Relaxed surfaces of Mg2SnGeN4 (Pmn21)

Miller indices refer to the conventional cell with roughly a = 6.6 Å, b = 5.9 Å, c = 5.4 Å. A slab's termination, or an adsorbate's site, needn't be the most stable one. Unless it was free, the lattice is the bulk crystal's, which may come from another functional.

A (010) slab (4 Ge, 8 Mg, 16 N and 4 Sn atoms), relaxed in r2SCAN:
32
Lattice="5.3289 0 0 0 6.5321 0 0 0 24.0898" pbc="T T F"
N 4.741 1.533 7.233
N 4.741 4.999 7.233
Mg 2.742 1.614 7.355
Mg 2.742 4.918 7.355
N 1.873 0 8.14
Ge 5.325 0 8.1
Sn 5.322 3.266 8.169
N 2.079 3.266 8.314
N 4.752 0 9.921
Sn 2.684 0 10.056
Ge 2.705 3.266 10.11
N 4.554 3.266 10.109
N 2.082 1.745 11.018
N 2.082 4.787 11.018
Mg 5.316 1.627 11.061
Mg 5.316 4.905 11.061
Mg 2.652 1.639 13.029
Mg 2.652 4.893 13.029
N 4.746 1.521 13.072
N 4.746 5.011 13.072
Ge 0.041 0 13.98
N 1.89 0 13.981
Sn 0.019 3.266 14.034
N 2.088 3.266 14.169
N 4.744 0 15.776
Sn 2.658 0 15.921
N 4.538 3.266 15.95
Ge 2.66 3.266 15.99
Mg 0.078 1.652 16.735
Mg 0.078 4.881 16.735
N 2.077 1.733 16.857
N 2.077 4.799 16.857

A (110) slab (6 Ge, 12 Mg, 24 N and 6 Sn atoms), relaxed in r2SCAN:
48
Lattice="5.3289 0 0 0 8.7725 0 0 0 26.6968" pbc="T T F"
N 1.86 6.12 7.151
Ge 0.138 5.999 7.512
Mg 2.724 4.376 7.623
N 4.739 4.355 7.58
N 2.071 0.658 8.19
Mg 0.088 0.573 8.324
N 4.715 7.399 8.385
Sn 2.621 7.546 8.461
Sn 0.025 3.716 9.476
N 2.094 3.829 9.49
Mg 2.652 1.825 9.704
N 4.741 1.789 9.851
N 2.095 6.785 10.41
Mg 5.321 6.931 10.434
Ge 2.691 5.058 10.788
N 4.558 5.06 10.812
Ge 0.03 1.288 11.564
N 1.883 1.297 11.551
Mg 2.646 8.188 11.862
N 4.751 8.311 11.862
N 2.088 4.527 12.495
Mg 5.321 4.48 12.636
N 4.751 2.492 12.86
Sn 2.675 2.572 12.931
Sn 0.011 7.677 13.766
N 2.087 7.757 13.837
Mg 2.656 5.77 14.061
N 4.753 5.722 14.202
N 2.087 1.938 14.834
Mg 5.311 2.061 14.834
Ge 2.695 0.189 15.133
N 4.548 0.18 15.146
Ge 0.026 5.191 15.909
N 1.894 5.189 15.885
Mg 2.656 3.318 16.263
N 4.759 3.465 16.286
N 2.077 8.46 16.846
Mg 5.316 8.425 16.992
N 4.758 6.42 17.207
Sn 2.689 6.533 17.221
Sn 5.286 2.703 18.235
N 2.05 2.85 18.312
Mg 2.753 0.904 18.373
N 4.735 0.819 18.507
Mg 0.059 5.873 19.074
N 2.075 5.894 19.117
Ge 2.802 4.25 19.185
N 4.524 4.129 19.546

A (120) slab (8 Ge, 16 Mg, 32 N and 8 Sn atoms), relaxed in r2SCAN:
64
Lattice="5.3289 0 0 0 14.3165 0 0 0 25.9121" pbc="T T F"
N 4.739 13.685 7.244
Mg 2.744 13.898 7.293
N 2.07 1.453 7.548
Sn 0.101 1.216 7.676
N 4.752 10.914 8.527
Mg 2.752 10.903 8.671
Ge 0.021 12.641 8.702
N 1.893 12.707 8.685
Ge 2.622 2.323 9.148
N 4.517 2.293 9.109
N 2.013 3.958 9.446
Mg 0.047 4.122 9.477
N 4.747 7.756 9.921
Mg 2.737 7.854 10.003
Sn 0.005 9.716 10.098
N 2.091 9.78 10.213
N 4.774 13.474 10.316
Sn 2.687 13.51 10.455
N 2.102 1.159 10.615
Mg 5.324 1.129 10.752
Mg 2.632 4.852 11.124
N 4.716 5.014 11.184
N 1.866 6.745 11.404
Ge 0.006 6.773 11.386
Ge 2.711 10.519 11.858
N 4.565 10.535 11.853
N 2.099 12.29 12.051
Mg 5.324 12.432 12.054
Mg 2.645 1.916 12.49
N 4.751 1.838 12.606
Sn 0.014 3.847 12.775
N 2.08 3.866 12.893
N 4.745 7.47 13.019
Sn 2.678 7.489 13.137
N 2.086 9.498 13.306
Mg 5.31 9.421 13.422
Mg 2.66 13.221 13.858
N 4.764 13.363 13.861
Ge 0.046 0.817 14.054
N 1.901 0.801 14.059
Ge 2.671 4.563 14.526
N 4.53 4.591 14.508
N 2.052 6.322 14.728
Mg 5.296 6.484 14.788
Mg 2.659 10.207 15.161
N 4.766 10.177 15.298
Sn 0.023 12.143 15.458
N 2.109 12.179 15.596
N 4.755 1.556 15.699
Sn 2.669 1.621 15.814
Mg 0.072 3.482 15.909
N 2.083 3.58 15.991
Mg 2.711 7.214 16.435
N 4.678 7.378 16.466
N 1.853 9.043 16.804
Ge 5.286 9.013 16.764
Mg 0.088 0.433 17.242
N 4.557 12.946 17.227
Ge 2.685 13.011 17.21
N 2.087 0.423 17.386
Sn 2.765 10.12 18.236
N 4.734 9.883 18.364
Mg 0.08 11.755 18.619
N 2.075 11.968 18.668

A (210) slab (8 Ge, 16 Mg, 32 N and 8 Sn atoms), relaxed in r2SCAN:
64
Lattice="5.3289 0 0 0 13.4099 0 0 0 24.0672" pbc="T T F"
N 2.066 0.015 7.188
N 1.856 10.018 7.283
Mg 0.096 13.4 7.339
N 2.086 3.483 7.426
Mg 0.067 6.742 7.382
N 2.021 6.61 7.453
Sn 0.116 3.395 7.581
Ge 0.145 10.047 7.65
N 4.704 11.615 8.076
Sn 2.617 11.759 8.085
Mg 2.661 1.641 8.153
Ge 2.623 5.116 8.181
N 4.52 5.076 8.17
Mg 2.641 8.351 8.159
N 4.717 8.498 8.212
N 4.738 1.648 8.363
N 2.104 5.051 10.04
N 1.902 1.697 10.125
Mg 5.328 11.805 10.143
Ge 0.055 1.7 10.173
Mg 0.009 5.09 10.158
N 2.096 8.575 10.223
N 2.093 11.664 10.171
Sn 0.034 8.459 10.25
N 4.759 0.167 11.02
N 4.77 3.267 10.981
Sn 2.688 3.351 11.031
Ge 2.69 10.141 11.043
Mg 2.661 0.042 11.063
Mg 2.654 6.753 11.056
N 4.558 10.147 11.08
N 4.749 6.75 11.224
N 2.085 10.183 12.844
Sn 0.024 0.172 13.036
N 2.094 3.356 13.047
Mg 5.325 3.481 13.004
Ge 0.026 6.792 13.025
N 1.893 6.786 12.987
Mg 5.319 10.18 13.011
N 2.106 0.256 13.086
N 4.761 8.358 13.845
Sn 2.698 8.473 13.817
Ge 2.719 1.823 13.894
N 4.567 1.827 13.943
Mg 2.664 5.128 13.925
N 4.758 5.269 13.896
Mg 2.673 11.843 13.909
N 4.769 11.882 14.027
N 2.073 1.875 15.705
Mg 5.325 1.882 15.914
N 2.053 8.435 15.855
Mg 5.305 8.582 15.909
Ge 5.288 11.817 15.886
N 1.855 11.857 15.897
Sn 5.281 5.174 15.982
N 2.039 5.318 15.991
Ge 2.81 6.886 16.417
Sn 2.781 0.128 16.487
N 4.75 0.04 16.642
N 4.685 10.323 16.615
Mg 2.761 3.533 16.728
Mg 2.732 10.191 16.685
N 4.52 6.915 16.784
N 4.73 3.508 16.879
